Relaxed structures from a DFT study of a Si dangling bond (backed by three O) near the interface of SiO2 on Si(001) (model 2)

They can include metastable forms and reference structures, such as a clean host or a free molecule. Learned potentials proposed many of the starting structures, and made any amorphous part.

A reaction's end (FH6O84Si167, net moment 1 μB), relaxed in r2SCAN:
258
Lattice="12.1738 0 0 0 12.1738 0 0.0833 -0.0539 29.9199" pbc="T T T"
H 12.124 8.185 0.059
Si 9.073 6.953 0.215
Si 7.036 10.752 0.553
Si 4.108 5.252 0.66
O 7.855 7.941 0.659
Si 0.93 0.414 0.816
O 8.602 5.582 0.937
H 3.527 1.232 1.109
Si 10.07 3.019 1.112
O 3.863 6.803 1.052
Si 11.167 7.762 1.096
O 2.043 11.428 1.136
Si 4.912 1.762 1.213
Si 0.032 4.109 1.222
Si 10.911 11.653 1.273
Si 7.32 8.842 1.943
O 2.987 9.105 1.878
Si 6.146 0.06 2.215
Si 8.735 4.598 2.241
Si 1.136 2.341 2.297
Si 4.738 3.761 2.362
Si 3.541 7.655 2.408
Si 2.513 10.569 2.448
Si 9.924 1.158 2.496
Si 12.059 6.076 2.468
Si 10.995 9.66 2.47
Si 6.737 4.274 3.534
Si 5.587 8.002 3.503
Si 7.928 0.665 3.64
Si 9.033 9.189 3.623
Si 4.352 11.5 3.613
Si 2.96 3.008 3.678
Si 1.8 6.681 3.704
Si 10.277 5.464 3.825
Si 0.64 10.227 3.827
Si 11.654 1.818 3.881
Si 6.127 6.128 4.894
Si 3.678 1.167 4.975
Si 7.306 2.481 4.992
Si 2.393 4.841 5.05
Si 9.639 7.352 5.047
Si 4.939 9.716 5.013
Si 8.491 10.995 5.017
Si 0.052 12.108 5.131
Si 10.973 3.66 5.161
Si 1.224 8.434 5.168
Si 4.291 5.481 6.308
Si 1.897 0.565 6.42
Si 5.486 1.831 6.351
Si 9.111 3.036 6.426
Si 7.854 6.704 6.401
Si 11.502 7.889 6.432
Si 3.105 9.096 6.402
Si 6.704 10.36 6.403
Si 10.336 11.54 6.402
Si 0.619 4.273 6.487
Si 6.096 0.012 7.738
Si 4.88 3.661 7.717
Si 3.68 7.274 7.744
Si 9.738 1.193 7.759
Si 1.249 2.399 7.771
Si 8.495 4.875 7.763
Si 12.141 6.091 7.817
Si 7.278 8.53 7.765
Si 10.936 9.727 7.78
Si 2.485 10.92 7.775
Si 7.922 0.582 9.11
Si 11.581 1.779 9.117
Si 3.066 3.037 9.115
Si 6.685 4.251 9.127
Si 1.833 6.716 9.118
Si 5.466 7.918 9.13
Si 9.106 9.116 9.124
Si 0.62 10.332 9.11
Si 4.295 11.57 9.121
Si 10.313 5.463 9.15
Si 3.668 1.201 10.49
Si 7.29 2.388 10.463
Si 10.935 3.602 10.459
Si 2.441 4.875 10.452
Si 6.096 6.102 10.478
Si 9.72 7.313 10.494
Si 1.223 8.535 10.502
Si 4.874 9.755 10.491
Si 8.525 10.941 10.488
Si 12.191 12.131 10.506
Si 9.114 2.96 11.816
Si 0.593 4.259 11.775
Si 4.27 5.482 11.815
Si 6.699 10.365 11.847
Si 1.856 0.561 11.866
Si 5.488 1.787 11.862
Si 7.906 6.725 11.861
Si 11.542 7.939 11.851
Si 3.043 9.182 11.858
Si 10.36 11.497 11.868
Si 1.235 2.445 13.11
Si 8.492 4.818 13.105
Si 12.12 6.074 13.128
Si 3.673 7.332 13.14
Si 9.707 1.129 13.204
Si 4.912 3.655 13.165
Si 7.35 8.598 13.229
Si 10.976 9.717 13.324
Si 2.426 10.935 13.339
Si 6.036 12.126 13.265
Si 11.6 1.784 14.428
Si 1.787 6.745 14.393
Si 3.069 3.046 14.454
Si 6.735 4.248 14.549
Si 10.271 5.428 14.463
Si 5.505 7.948 14.504
Si 7.872 0.517 14.605
Si 9.137 9.164 14.717
Si 4.26 11.499 14.737
Si 0.599 10.338 14.761
Si 10.973 3.587 15.749
Si 2.554 4.975 15.67
Si 6.343 6.197 15.819
Si 3.638 1.298 15.908
Si 7.4 2.424 15.888
Si 9.397 7.106 15.882
Si 12.149 0.135 15.991
Si 1.133 8.348 16.003
Si 4.833 9.555 16.101
Si 8.489 10.99 16.169
O 7.859 6.649 16.437
Si 0.63 4.436 16.908
Si 4.212 6.034 17.031
Si 5.507 1.989 17.167
Si 9.37 2.627 17.198
Si 11.473 7.237 17.162
Si 10.095 0.3 17.255
Si 1.8 0.889 17.319
Si 3.191 8.218 17.309
Si 6.722 9.942 17.512
O 12.145 5.801 17.555
O 5.313 3.346 18.048
O 5.77 0.812 18.247
H 2.204 11.93 18.194
Si 1.468 2.969 18.488
O 9.209 3.465 18.634
O 11.305 7.879 18.639
Si 4.261 4.397 18.691
O 2.986 8.513 18.921
O 2.891 3.586 19.025
O 10.075 10.121 19.047
Si 5.9 11.55 18.964
Si 10.613 11.62 19.333
Si 7.226 8.426 19.375
O 6.234 7.128 19.522
O 8.787 7.925 19.499
Si 10.248 8.619 19.578
O 4.475 11.205 19.643
O 0.474 2.905 19.77
O 12.15 11.661 19.865
Si 8.238 0.549 19.96
O 4.874 4.921 20.094
Si 8.943 3.292 20.233
O 6.98 11.743 20.188
O 7.916 2.052 20.434
O 9.668 0.03 20.547
Si 2.904 8.296 20.528
H 6.948 9.258 20.569
Si 5.362 6.349 20.668
O 2.367 0.036 20.864
O 1.403 7.863 20.949
O 10.33 2.929 20.966
O 8.261 4.553 20.984
O 4.044 7.238 21.015
O 10.952 8.7 21.024
Si 3.641 11.207 21.021
Si 11.913 2.761 21.192
Si 0.785 12.112 21.205
O 3.163 9.694 21.285
Si 12.168 7.908 21.748
O 0.169 1.316 21.773
O 11.654 6.381 21.832
O 6.291 5.983 21.954
O 4.579 11.644 22.25
O 0.173 3.867 22.27
Si 7.355 4.802 22.322
O 0.656 10.989 22.332
F 7.814 0.301 22.685
O 6.65 3.406 22.767
Si 12.015 5.283 22.949
O 0.12 8.63 23.205
H 7.865 11.742 23.271
O 8.268 5.261 23.587
Si 12.233 10.205 23.589
O 4.988 1.56 23.724
O 1.156 5.812 23.707
Si 4.609 0.001 23.768
O 10.725 10.754 23.831
O 10.841 5.256 24.04
Si 6.127 2.63 24.092
O 3.146 11.93 24.424
Si 9.431 4.786 24.619
O 9.521 3.17 24.719
O 8.19 10.703 24.699
O 5.701 11.391 24.66
O 7.295 1.869 24.933
O 0.975 10.488 24.901
O 5.452 3.742 25.044
O 3.245 5.275 25.012
O 5.643 6.351 24.957
O 6.37 8.875 24.964
Si 9.73 11.109 25.05
Si 1.658 5.432 25.18
O 9.656 0.542 25.279
Si 6.733 10.393 25.365
Si 8.823 1.927 25.471
Si 4.751 5.106 25.486
Si 2.401 10.989 25.5
O 0.999 3.997 25.597
Si 6.071 7.595 25.891
O 3.339 9.725 25.878
O 9.215 5.456 26.081
O 1.271 6.644 26.189
O 10.228 10.155 26.25
O 2.928 2.472 26.561
O 7.394 7.246 26.747
O 0.468 1.572 26.799
Si 1.392 2.929 26.759
O 4.865 7.909 26.92
O 2.16 11.76 26.898
O 8.813 2.263 27.049
O 6.726 10.537 26.991
O 4.746 5.158 27.105
H 3.642 2.674 27.176
Si 8.294 6.018 27.286
Si 3.746 9.006 27.279
O 12.018 8.522 27.495
Si 1.095 7.45 27.584
Si 11.112 9.882 27.574
Si 0.898 0.244 27.658
O 7.317 4.808 27.766
O 11.98 11.234 27.797
O 2.432 8.316 27.919
O 5.439 2.917 28.074
O 1.136 3.709 28.136
Si 5.779 4.509 28.148
O 5.541 0.294 28.258
O 4.449 10.056 28.307
Si 5.865 10.868 28.364
O 9.279 0.16 28.51
O 9.171 6.584 28.53
Si 8.89 1.734 28.555
O 0.929 6.296 28.728
O 10.015 9.796 28.786
Si 5.876 1.678 29.04
O 1.249 0.744 29.161
O 7.466 1.843 29.308
Si 1.311 4.801 29.293
O 9.897 2.65 29.423
O 5.493 5.13 29.603
Si 9.395 11.105 29.602
O 2.884 4.726 29.741

A reaction's end (FH6O84Si167, net moment 1 μB), relaxed in r2SCAN:
258
Lattice="12.1738 0 0 0 12.1738 0 0.0833 -0.0539 29.9199" pbc="T T T"
H 12.098 8.172 0.04
Si 9.069 6.952 0.23
O 7.856 7.956 0.644
Si 7.034 10.76 0.57
Si 4.099 5.254 0.669
Si 0.917 0.407 0.818
O 8.574 5.581 0.93
O 3.845 6.805 1.046
H 3.511 1.242 1.078
Si 10.068 3.027 1.104
Si 11.162 7.756 1.103
O 2.035 11.425 1.124
Si 4.895 1.767 1.22
Si 0.029 4.113 1.221
Si 10.903 11.649 1.276
Si 7.316 8.837 1.95
O 2.982 9.107 1.863
Si 6.131 0.067 2.226
Si 8.729 4.598 2.241
Si 1.134 2.339 2.289
Si 4.727 3.765 2.371
Si 3.534 7.66 2.41
Si 2.505 10.568 2.445
Si 9.913 1.166 2.486
Si 12.059 6.074 2.473
Si 10.987 9.657 2.47
Si 6.734 4.272 3.533
Si 5.583 8.001 3.5
Si 7.924 0.665 3.639
Si 9.026 9.185 3.624
Si 4.338 11.498 3.617
Si 2.954 3.001 3.683
Si 1.801 6.682 3.71
Si 10.269 5.465 3.821
Si 0.635 10.225 3.827
Si 11.647 1.818 3.874
Si 6.121 6.126 4.888
Si 3.674 1.164 4.98
Si 7.301 2.481 4.99
Si 9.643 7.35 5.05
Si 4.935 9.713 5.011
Si 8.488 10.993 5.016
Si 2.39 4.838 5.051
Si 0.048 12.108 5.13
Si 10.966 3.661 5.158
Si 1.218 8.434 5.172
Si 4.289 5.478 6.308
Si 1.891 0.561 6.422
Si 5.484 1.828 6.354
Si 9.107 3.031 6.425
Si 7.853 6.698 6.398
Si 11.502 7.885 6.442
Si 3.102 9.094 6.404
Si 6.701 10.358 6.402
Si 10.334 11.537 6.404
Si 0.614 4.269 6.487
Si 6.094 0.008 7.741
Si 4.878 3.659 7.72
Si 3.676 7.267 7.746
Si 9.735 1.192 7.761
Si 1.246 2.395 7.772
Si 8.499 4.87 7.763
Si 12.145 6.086 7.821
Si 7.278 8.527 7.763
Si 10.938 9.727 7.782
Si 2.479 10.917 7.777
Si 7.92 0.576 9.112
Si 11.58 1.773 9.118
Si 3.065 3.033 9.117
Si 6.686 4.244 9.125
Si 1.835 6.71 9.125
Si 5.464 7.911 9.129
Si 9.107 9.114 9.122
Si 0.619 10.329 9.117
Si 4.29 11.567 9.122
Si 10.318 5.455 9.153
Si 3.664 1.199 10.493
Si 7.288 2.382 10.464
Si 10.941 3.594 10.466
Si 2.442 4.867 10.459
Si 6.097 6.093 10.474
Si 9.727 7.31 10.49
Si 1.224 8.53 10.509
Si 4.871 9.749 10.488
Si 8.526 10.939 10.49
Si 12.192 12.129 10.513
Si 9.116 2.954 11.814
Si 0.6 4.243 11.79
Si 4.274 5.472 11.817
Si 7.911 6.721 11.85
Si 6.696 10.358 11.842
Si 1.855 0.557 11.876
Si 5.482 1.785 11.865
Si 11.544 7.93 11.856
Si 3.045 9.177 11.863
Si 10.361 11.496 11.871
Si 1.249 2.433 13.14
Si 8.502 4.817 13.093
Si 12.12 6.061 13.133
Si 3.686 7.324 13.139
Si 9.708 1.127 13.209
Si 4.904 3.65 13.179
Si 7.351 8.589 13.219
Si 10.98 9.711 13.32
Si 2.43 10.934 13.343
Si 6.031 12.116 13.261
Si 11.593 1.791 14.449
Si 1.802 6.725 14.38
Si 3.084 3.026 14.502
Si 6.741 4.263 14.53
Si 10.268 5.418 14.471
Si 5.517 7.939 14.507
Si 7.865 0.509 14.595
Si 9.142 9.143 14.7
Si 4.265 11.489 14.748
Si 0.602 10.331 14.76
Si 2.538 4.965 15.693
Si 7.391 2.434 15.848
Si 10.959 3.589 15.789
Si 6.353 6.192 15.822
Si 9.402 7.098 15.881
Si 12.156 0.131 16.003
Si 3.668 1.269 15.963
Si 1.159 8.337 15.974
Si 4.851 9.551 16.103
Si 8.488 10.965 16.14
O 7.865 6.649 16.456
Si 0.604 4.472 16.947
Si 4.22 6.014 17.032
Si 11.489 7.273 17.129
Si 10.098 0.259 17.221
Si 5.562 1.979 17.197
Si 9.338 2.577 17.185
Si 1.793 0.898 17.338
Si 3.21 8.205 17.283
Si 6.747 9.928 17.518
O 12.126 5.841 17.614
O 5.302 3.301 18.115
H 2.155 11.945 18.236
O 6.051 0.842 18.258
Si 1.452 2.985 18.5
O 11.343 8.061 18.545
O 9.094 3.301 18.676
Si 4.254 4.386 18.704
O 3 8.526 18.897
Si 6.013 11.58 18.975
O 2.872 3.597 19.056
O 9.893 10.142 19.18
Si 7.274 8.374 19.333
O 8.827 7.824 19.431
Si 10.498 11.631 19.359
O 6.25 7.102 19.497
Si 10.236 8.62 19.548
O 4.525 11.362 19.598
O 0.458 2.892 19.791
O 12.056 11.649 19.857
O 4.861 4.921 20.114
Si 8.895 3.193 20.273
O 7.045 11.67 20.252
Si 2.941 8.326 20.497
O 9.652 0.05 20.635
O 7.88 1.968 20.621
Si 5.37 6.352 20.649
H 7.054 9.182 20.559
O 2.322 0.029 20.792
Si 8.128 0.428 20.942
Si 3.646 11.269 20.94
O 10.304 2.873 20.992
O 8.239 4.496 20.983
O 4.07 7.267 21.005
O 1.441 7.915 20.955
O 10.954 8.647 20.994
Si 11.894 2.73 21.201
O 3.245 9.738 21.219
Si 0.747 12.089 21.16
Si 12.189 7.888 21.713
O 0.148 1.28 21.78
O 11.717 6.348 21.792
O 6.306 6 21.942
O 4.545 11.749 22.196
O 0.141 3.825 22.299
Si 7.348 4.807 22.312
O 0.663 10.953 22.289
F 7.946 0.183 22.532
O 6.616 3.429 22.785
Si 12.03 5.267 22.939
O 0.098 8.603 23.186
O 8.269 5.262 23.576
Si 0.088 10.175 23.553
Si 4.571 0.038 23.728
O 1.176 5.785 23.693
O 4.98 1.585 23.755
O 10.751 10.759 23.827
H 7.969 11.28 23.78
O 10.842 5.29 24.021
Si 6.123 2.654 24.115
O 3.136 11.94 24.412
O 5.706 11.38 24.55
Si 9.438 4.81 24.61
O 8.17 10.77 24.609
O 9.531 3.188 24.716
O 7.324 1.837 24.865
O 0.991 10.462 24.869
O 3.257 5.257 25.017
O 5.644 6.353 24.956
O 6.414 8.869 24.96
O 5.491 3.745 25.106
Si 9.813 11.145 25.062
Si 1.667 5.425 25.175
O 9.661 0.556 25.251
Si 6.633 10.393 25.374
Si 8.828 1.955 25.47
Si 4.758 5.11 25.512
Si 2.401 10.988 25.489
O 1 3.997 25.595
Si 6.084 7.583 25.899
O 3.378 9.75 25.855
O 9.216 5.466 26.075
O 1.277 6.656 26.16
O 10.131 10.128 26.243
O 2.933 2.486 26.563
O 7.408 7.25 26.747
O 0.468 1.573 26.776
Si 1.392 2.933 26.764
O 4.877 7.937 26.905
O 2.14 11.748 26.882
O 8.795 2.253 27.041
O 6.715 10.591 26.959
O 4.755 5.194 27.124
H 3.631 2.659 27.206
Si 8.305 6.016 27.299
Si 3.748 9.024 27.27
O 11.999 8.524 27.452
Si 0.873 0.24 27.638
Si 1.087 7.453 27.562
Si 11.08 9.87 27.565
O 11.931 11.241 27.687
O 7.317 4.812 27.762
O 2.418 8.344 27.878
O 5.431 2.933 28.076
O 1.125 3.707 28.136
O 5.539 0.318 28.242
Si 5.78 4.522 28.169
O 4.455 10.077 28.288
Si 5.865 10.898 28.391
O 9.26 0.156 28.495
O 9.181 6.586 28.532
Si 8.884 1.734 28.562
O 0.935 6.299 28.697
O 9.999 9.8 28.775
O 1.211 0.709 29.143
Si 5.865 1.696 29.054
O 7.459 1.862 29.3
Si 1.311 4.805 29.295
O 9.903 2.649 29.404
O 5.498 5.142 29.619
Si 9.384 11.112 29.613
O 2.892 4.735 29.71

A reaction's end (FH6O84Si167, net moment 1 μB), relaxed in r2SCAN:
258
Lattice="12.1738 0 0 0 12.1738 0 0.0833 -0.0539 29.9199" pbc="T T T"
H 12.125 8.181 0.06
Si 9.069 6.953 0.212
Si 7.033 10.751 0.55
Si 4.105 5.248 0.664
O 7.852 7.939 0.663
Si 0.931 0.413 0.82
O 8.601 5.581 0.936
H 3.517 1.232 1.134
Si 10.059 3.014 1.102
O 3.86 6.799 1.054
Si 11.164 7.758 1.093
O 2.042 11.425 1.14
Si 4.902 1.759 1.223
Si 0.023 4.098 1.221
Si 10.909 11.648 1.264
Si 7.318 8.844 1.943
O 2.984 9.102 1.882
Si 6.146 0.057 2.215
Si 8.732 4.596 2.239
Si 1.132 2.338 2.301
Si 4.736 3.762 2.368
Si 3.539 7.652 2.41
Si 9.919 1.153 2.487
Si 12.055 6.07 2.463
Si 10.993 9.658 2.466
Si 2.512 10.567 2.451
Si 6.736 4.275 3.535
Si 5.586 8.002 3.502
Si 7.927 0.665 3.638
Si 9.032 9.189 3.621
Si 4.351 11.499 3.614
Si 2.956 3.01 3.68
Si 1.795 6.679 3.703
Si 10.274 5.462 3.823
Si 0.636 10.225 3.827
Si 11.646 1.815 3.878
Si 6.125 6.129 4.894
Si 3.676 1.167 4.974
Si 7.306 2.481 4.991
Si 9.638 7.353 5.045
Si 4.936 9.716 5.013
Si 8.49 10.996 5.016
Si 2.39 4.842 5.051
Si 0.048 12.108 5.13
Si 10.97 3.659 5.16
Si 1.221 8.432 5.166
Si 5.485 1.833 6.349
Si 4.289 5.483 6.307
Si 1.893 0.566 6.417
Si 9.109 3.038 6.426
Si 7.852 6.706 6.4
Si 11.5 7.89 6.431
Si 3.102 9.097 6.401
Si 6.703 10.362 6.401
Si 10.333 11.541 6.402
Si 0.615 4.274 6.486
Si 6.095 0.014 7.735
Si 4.88 3.663 7.715
Si 3.679 7.276 7.744
Si 9.737 1.195 7.759
Si 1.248 2.401 7.77
Si 8.494 4.878 7.762
Si 12.139 6.092 7.816
Si 7.278 8.533 7.764
Si 10.934 9.729 7.779
Si 2.483 10.923 7.772
Si 7.92 0.585 9.109
Si 11.58 1.782 9.116
Si 3.066 3.04 9.112
Si 6.684 4.254 9.125
Si 10.311 5.467 9.15
Si 1.831 6.719 9.116
Si 5.465 7.922 9.129
Si 9.105 9.119 9.123
Si 0.618 10.336 9.108
Si 4.294 11.573 9.118
Si 2.441 4.879 10.449
Si 3.669 1.204 10.487
Si 7.289 2.392 10.461
Si 10.935 3.606 10.457
Si 6.096 6.106 10.476
Si 9.72 7.317 10.493
Si 1.223 8.54 10.499
Si 4.873 9.76 10.49
Si 8.524 10.945 10.487
Si 12.19 12.135 10.505
Si 9.113 2.966 11.814
Si 0.593 4.264 11.771
Si 4.269 5.487 11.813
Si 11.542 7.946 11.848
Si 6.699 10.371 11.846
Si 1.858 0.564 11.862
Si 5.487 1.792 11.861
Si 7.904 6.731 11.859
Si 3.043 9.187 11.857
Si 10.359 11.502 11.866
Si 1.24 2.45 13.103
Si 8.491 4.824 13.102
Si 12.123 6.081 13.123
Si 3.674 7.337 13.139
Si 9.706 1.134 13.202
Si 4.91 3.661 13.163
Si 7.348 8.604 13.229
Si 10.976 9.722 13.322
Si 2.428 10.941 13.337
Si 6.036 12.132 13.265
Si 11.604 1.789 14.419
Si 1.789 6.75 14.391
Si 3.068 3.055 14.453
Si 6.735 4.257 14.546
Si 10.272 5.441 14.455
Si 5.504 7.954 14.505
Si 7.872 0.527 14.606
Si 9.136 9.17 14.715
Si 4.261 11.502 14.737
Si 0.6 10.342 14.76
Si 10.988 3.6 15.731
Si 2.554 4.983 15.673
Si 6.344 6.203 15.818
Si 3.639 1.305 15.902
Si 7.401 2.437 15.889
Si 9.398 7.113 15.88
Si 12.156 0.145 15.986
Si 1.137 8.352 16
Si 4.83 9.559 16.104
Si 8.484 10.995 16.166
O 7.861 6.654 16.436
Si 0.629 4.45 16.914
Si 4.215 6.038 17.033
Si 10.093 0.315 17.243
Si 5.505 1.996 17.164
Si 9.384 2.662 17.178
Si 11.474 7.249 17.158
Si 1.803 0.9 17.319
Si 3.19 8.219 17.317
Si 6.72 9.941 17.516
O 12.138 5.812 17.562
O 5.309 3.344 18.057
O 5.769 0.805 18.232
H 2.203 11.943 18.198
Si 1.468 2.979 18.489
O 9.253 3.526 18.604
O 11.311 7.915 18.624
Si 4.261 4.403 18.696
O 2.981 8.509 18.929
O 2.888 3.597 19.029
Si 5.893 11.55 18.966
O 10.056 10.138 19.075
Si 10.628 11.629 19.314
Si 7.233 8.431 19.381
O 6.238 7.139 19.536
O 8.794 7.925 19.493
Si 10.251 8.628 19.582
O 4.478 11.215 19.659
Si 8.225 0.595 19.806
O 0.477 2.895 19.771
O 12.148 11.666 19.876
O 4.876 4.93 20.095
Si 8.951 3.326 20.195
O 7.002 11.782 20.166
O 7.906 2.088 20.306
O 9.645 0.092 20.489
Si 2.901 8.297 20.538
H 6.97 9.275 20.57
Si 5.366 6.354 20.679
O 2.37 0.047 20.876
O 10.32 2.917 20.943
O 8.268 4.562 20.977
O 4.047 7.244 21.025
O 1.403 7.862 20.964
O 10.958 8.703 21.024
Si 3.642 11.212 21.038
Si 11.904 2.763 21.187
Si 0.79 12.116 21.218
O 3.156 9.7 21.286
O 0.143 1.312 21.775
O 11.647 6.388 21.849
Si 12.167 7.913 21.764
O 6.298 5.979 21.959
H 9.378 0.393 22.14
O 0.157 3.871 22.261
Si 7.357 4.79 22.321
O 0.661 10.989 22.336
O 4.587 11.636 22.263
O 6.642 3.391 22.738
F 8.795 0.682 22.819
Si 12.007 5.283 22.96
O 0.111 8.642 23.216
O 8.266 5.223 23.594
Si 12.227 10.219 23.603
O 4.988 1.557 23.712
O 1.151 5.802 23.714
Si 4.624 -0.006 23.785
O 10.727 10.794 23.818
O 10.834 5.242 24.047
Si 6.136 2.62 24.077
O 3.158 11.918 24.435
Si 9.43 4.76 24.634
O 5.72 11.407 24.678
O 9.538 3.149 24.752
O 8.218 10.626 24.792
O 7.312 1.838 24.88
O 0.98 10.495 24.907
O 5.483 3.738 25.036
O 3.249 5.239 24.994
O 5.631 6.348 24.96
O 6.321 8.881 24.963
Si 9.728 11.102 25.061
Si 1.665 5.412 25.183
O 9.671 0.517 25.391
Si 6.742 10.387 25.371
Si 8.82 1.896 25.478
Si 4.755 5.09 25.481
Si 2.409 10.982 25.513
O 0.997 3.98 25.597
Si 6.059 7.598 25.89
O 3.331 9.709 25.896
O 9.211 5.448 26.086
O 1.292 6.62 26.2
O 10.321 10.136 26.22
O 2.934 2.466 26.549
O 7.394 7.25 26.73
O 0.473 1.556 26.806
Si 1.396 2.912 26.758
O 4.864 7.893 26.94
O 2.172 11.757 26.909
O 6.694 10.519 27.006
O 8.734 2.264 27.053
O 4.733 5.135 27.099
H 3.643 2.647 27.175
Si 8.285 6.022 27.281
Si 3.745 8.989 27.297
O 12.032 8.5 27.512
Si 1.104 7.428 27.594
Si 11.137 9.868 27.574
Si 0.908 0.234 27.672
O 7.307 4.817 27.768
O 12.008 11.213 27.841
O 2.438 8.29 27.94
O 5.445 2.907 28.081
O 1.148 3.692 28.137
Si 5.773 4.502 28.147
O 5.516 0.285 28.273
O 4.431 10.043 28.334
Si 5.845 10.858 28.372
O 9.282 0.162 28.506
O 9.161 6.588 28.527
Si 8.866 1.73 28.553
O 0.925 6.275 28.737
O 10.013 9.792 28.767
Si 5.865 1.667 29.051
O 1.262 0.752 29.17
O 7.455 1.814 29.337
Si 1.311 4.781 29.296
O 9.874 2.656 29.414
O 5.484 5.126 29.601
Si 9.397 11.099 29.586
O 2.879 4.712 29.756
